Relaxed structures: Ni2Ga with In on 2 of 8 Ga sites

The cell and atoms relaxed within their starting symmetry. The learned potential PET-MAD chose the sites of any additives.

The crystal (Ga6In2Ni16), relaxed in r2SCAN:
{"group": "P-1", "cell": {"a": 6.022, "b": 7.176, "c": 7.516, "alpha": 74.72, "beta": 71.56, "gamma": 70.21}, "sites": [["Ga", "2i", 0.2021, 0.499, 0.8271], ["Ga", "2i", 0.3074, 0.0045, 0.4221], ["Ga", "2i", 0.3077, 0.9906, 0.9258], ["In", "2i", 0.1867, 0.5079, 0.3236], ["Ni", "1e", 0.5, 0.5, 0], ["Ni", "1h", 0.5, 0.5, 0.5], ["Ni", "2i", 0.006, 0.9879, 0.2504], ["Ni", "2i", 0.0742, 0.7468, 0.0299], ["Ni", "2i", 0.0874, 0.7525, 0.5543], ["Ni", "2i", 0.2569, 0.2369, 0.1213], ["Ni", "2i", 0.265, 0.2352, 0.6309], ["Ni", "2i", 0.4062, 0.7723, 0.7036], ["Ni", "2i", 0.4253, 0.7739, 0.2028]]}
